Relaxed structures from a DFT study of 4H-SiC (P63mc) with Ge on 2.78% of the Si sites (1.3×10²¹ cm⁻³); periodic array of neutral dopants, site beside 4 C (hexagonal), at the undoped r2SCAN lattice

They can include metastable forms, forms that only their symmetry keeps from distorting, and reference structures, such as a clean host or a free molecule. Many lattices were held, and may come from another functional.

A doped cell (36 C, 1 Ge and 35 Si atoms), relaxed in r2SCAN on the undoped crystal's lattice:
72
Lattice="9.2335 0 0 -4.6167 7.9964 0 0 0 10.0772" pbc="T T T"
Ge 0 0 0.007
Si 4.617 2.665 -0.001
C 3.076 0 1.888
C 6.157 0 1.888
C -1.538 2.664 1.888
C 1.538 2.664 1.888
C 4.617 2.665 1.888
C -3.078 5.332 1.888
C 0 5.331 1.886
C 3.078 5.332 1.888
C 0 0 1.964
Si 0 1.784 2.537
Si 3.078 1.777 2.519
Si 6.156 1.777 2.519
Si -1.539 4.443 2.518
Si 1.539 4.443 2.518
Si 4.617 4.442 2.519
Si -3.072 7.105 2.537
Si 0 7.108 2.518
Si 3.072 7.105 2.537
C 0 1.781 4.426
C 3.078 1.777 4.414
C 6.156 1.777 4.414
C -1.538 4.443 4.411
C 1.538 4.443 4.411
C 4.617 4.443 4.414
C -3.074 7.106 4.426
C 0 7.107 4.411
C 3.074 7.106 4.426
Si 0 0 5.045
Si 3.081 -0.001 5.039
Si 6.152 -0.001 5.039
Si -1.54 2.669 5.039
Si 1.54 2.669 5.039
Si 4.617 2.665 5.038
Si -3.076 5.328 5.039
Si 0 5.331 5.036
Si 3.076 5.328 5.039
C 0 0 6.938
C -1.54 2.669 6.923
C 1.54 2.669 6.923
C 4.617 2.665 6.928
C -3.075 5.328 6.923
C 0 5.331 6.925
C 3.075 5.328 6.923
C -1.535 7.996 6.923
C 1.535 7.996 6.923
Si 1.548 0.894 7.549
Si 7.685 0.894 7.549
Si 4.617 6.209 7.549
Si 4.617 0.888 7.558
Si 0 3.554 7.556
Si 3.078 3.554 7.558
Si 6.156 3.554 7.558
Si -1.539 6.22 7.556
Si 1.539 6.22 7.556
C 1.592 0.919 9.431
C 7.642 0.919 9.431
C 4.617 6.158 9.431
C 4.617 0.889 9.452
C 0 3.553 9.452
C 3.078 3.554 9.452
C 6.155 3.554 9.452
C -1.54 6.22 9.452
C 1.54 6.22 9.452
Si 3.088 0.002 10.076
Si 6.145 0.002 10.076
Si 1.545 2.674 10.076
Si 7.688 2.674 10.076
Si 0 5.331 10.075
Si 3.074 5.321 10.076
Si 6.159 5.321 10.076

A doped cell (36 C, 1 Ge and 35 Si atoms), relaxed in r2SCAN on the undoped crystal's lattice:
72
Lattice="9.2335 0 0 -4.6167 7.9964 0 0 0 10.0772" pbc="T T T"
Si 3.078 0.001 0.002
Si -1.538 2.665 0.004
Si 1.541 2.665 0.002
Si 4.617 2.665 0.002
Si -3.077 5.331 0.004
Si 0.001 5.33 0.004
C 0.056 0.031 1.868
C 3.079 0 1.89
C 6.102 0.031 1.868
C -1.538 2.664 1.893
C 1.54 2.665 1.89
C 4.617 2.665 1.89
C -3.078 5.331 1.893
C 0.002 5.331 1.893
C 3.079 5.267 1.868
Si 0.009 1.784 2.522
Si 3.079 1.777 2.521
Si 6.148 1.784 2.521
Si -1.538 4.442 2.524
Si 1.537 4.431 2.521
Si 4.62 4.431 2.521
Si -3.067 7.111 2.522
Si -0.009 7.111 2.521
Ge 3.079 7.108 2.525
C 0 1.775 4.417
C 3.079 1.777 4.416
C 6.157 1.775 4.417
C -1.538 4.442 4.418
C 1.541 4.443 4.417
C 4.616 4.443 4.417
C -3.078 7.108 4.417
C 0.002 7.108 4.417
C 3.079 7.108 4.491
Si 3.079 0 5.04
Si -1.538 2.664 5.042
Si 1.54 2.665 5.04
Si 4.618 2.665 5.04
Si -3.078 5.331 5.042
Si 0.001 5.331 5.042
Si 0.007 0.003 5.058
Si 6.15 0.003 5.058
Si 3.079 5.324 5.058
C 0.005 0.002 6.941
C 6.152 0.002 6.941
C -1.538 2.665 6.931
C 1.539 2.665 6.927
C 4.618 2.665 6.927
C -3.077 5.331 6.931
C 0.001 5.331 6.931
C 3.078 5.325 6.941
C -1.538 7.996 6.927
Si 1.544 0.89 7.561
Si 4.613 0.89 7.561
Si 7.695 0.889 7.565
Si 3.079 3.549 7.561
Si 0.001 3.554 7.561
Si 6.156 3.553 7.561
Si -1.538 6.219 7.562
Si 1.539 6.218 7.565
Si 4.618 6.218 7.565
C 1.545 0.892 9.45
C 4.612 0.892 9.45
C 3.079 3.547 9.45
C 7.695 0.888 9.459
C 0.001 3.553 9.457
C 6.156 3.554 9.456
C -1.538 6.219 9.457
C 1.54 6.219 9.459
C 4.618 6.219 9.459
Si 0.01 0.005 10.07
Si 6.147 0.005 10.07
Si 3.079 5.32 10.07
